Relaxed crystal structures

PbBiO2I (Cmcm), relaxed in rev-vdW-DF2:
{"group": "Cmcm", "cell": {"a": 5.824, "b": 13.529, "c": 5.757}, "sites": [["Pb", "4c", 0, 0.4048, 0.25], ["Bi", "4c", 0, 0.0802, 0.25], ["I", "4c", 0, 0.746, 0.25], ["O", "8e", 0.2352, 0, 0]]}

PbBiSe2I (R3m), relaxed in rev-vdW-DF2:
{"group": "R3m", "cell": {"a": 4.281, "c": 30.876}, "sites": [["Se", "3a", 0, 0, 0], ["Bi", "3a", 0, 0, 0.3953], ["Se", "3a", 0, 0, 0.777], ["Pb", "3a", 0, 0, 0.6085], ["I", "3a", 0, 0, 0.2077]]}

TlBiSeI2 (P21/m), relaxed in rev-vdW-DF2:
{"group": "P2_1/m", "cell": {"a": 8.389, "b": 4.343, "c": 10.364, "beta": 91.76}, "sites": [["Bi", "2e", 0.077, 0.25, 0.1653], ["Tl", "2e", 0.5657, 0.75, 0.1575], ["Se", "2e", 0.7984, 0.25, -0.0111], ["I", "2e", 0.3873, 0.25, 0.3468], ["I", "2e", 0.907, 0.75, 0.3427]]}

TlBiSeBr2 (P21/m), relaxed in rev-vdW-DF2:
{"group": "P2_1/m", "cell": {"a": 8.294, "b": 4.252, "c": 9.579, "beta": 93.14}, "sites": [["Bi", "2e", 0.0845, 0.25, 0.1746], ["Tl", "2e", 0.5707, 0.75, 0.2099], ["Se", "2e", 0.7858, 0.25, -0.0067], ["Br", "2e", 0.3689, 0.25, 0.3698], ["Br", "2e", 0.9377, 0.75, 0.3467]]}

TlBiTeI2 (P21/m), relaxed in rev-vdW-DF2:
{"group": "P2_1/m", "cell": {"a": 8.486, "b": 4.484, "c": 11.138, "beta": 107.77}, "sites": [["Bi", "2e", 0.145, 0.25, 0.1737], ["Tl", "2e", 0.6446, 0.75, 0.1868], ["Te", "2e", 0.7781, 0.25, -0.0092], ["I", "2e", 0.5109, 0.25, 0.3508], ["I", "2e", 1.0561, 0.75, 0.3539]]}

TlBiSeI2 (P21/m), relaxed in rev-vdW-DF2:
{"group": "P2_1/m", "cell": {"a": 8.431, "b": 4.353, "c": 10.827, "beta": 109.09}, "sites": [["Bi", "2e", 0.1404, 0.25, 0.1685], ["Tl", "2e", 0.6265, 0.75, 0.1534], ["Se", "2e", 0.7967, 0.25, -0.0131], ["I", "2e", 0.5224, 0.25, 0.3428], ["I", "2e", 0.0371, 0.75, 0.3483]]}

TlBiSI2 (P21/m), relaxed in rev-vdW-DF2:
{"group": "P2_1/m", "cell": {"a": 8.316, "b": 4.274, "c": 10.181, "beta": 91.75}, "sites": [["Bi", "2e", 0.0725, 0.25, 0.1619], ["Tl", "2e", 0.5647, 0.75, 0.1405], ["S", "2e", 0.8125, 0.25, -0.0156], ["I", "2e", 0.3941, 0.25, 0.3388], ["I", "2e", 0.8942, 0.75, 0.3414]]}

TlBiSBr2 (P21/m), relaxed in rev-vdW-DF2:
{"group": "P2_1/m", "cell": {"a": 8.415, "b": 4.17, "c": 9.171, "beta": 92.68}, "sites": [["Bi", "2e", 0.0716, 0.25, 0.1825], ["Tl", "2e", 0.563, 0.75, 0.1618], ["S", "2e", 0.8165, 0.25, -0.0172], ["Br", "2e", 0.3882, 0.25, 0.3449], ["Br", "2e", 0.8928, 0.75, 0.3482]]}

TlBiSeI2 (P21/m), relaxed in r2SCAN+rVV10:
{"group": "P2_1/m", "cell": {"a": 8.469, "b": 4.333, "c": 10.233, "beta": 91.91}, "sites": [["Bi", "2e", 0.0735, 0.25, 0.1673], ["Tl", "2e", 0.5633, 0.75, 0.148], ["Se", "2e", 0.8055, 0.25, -0.0135], ["I", "2e", 0.3922, 0.25, 0.3394], ["I", "2e", 0.8973, 0.75, 0.3407]]}
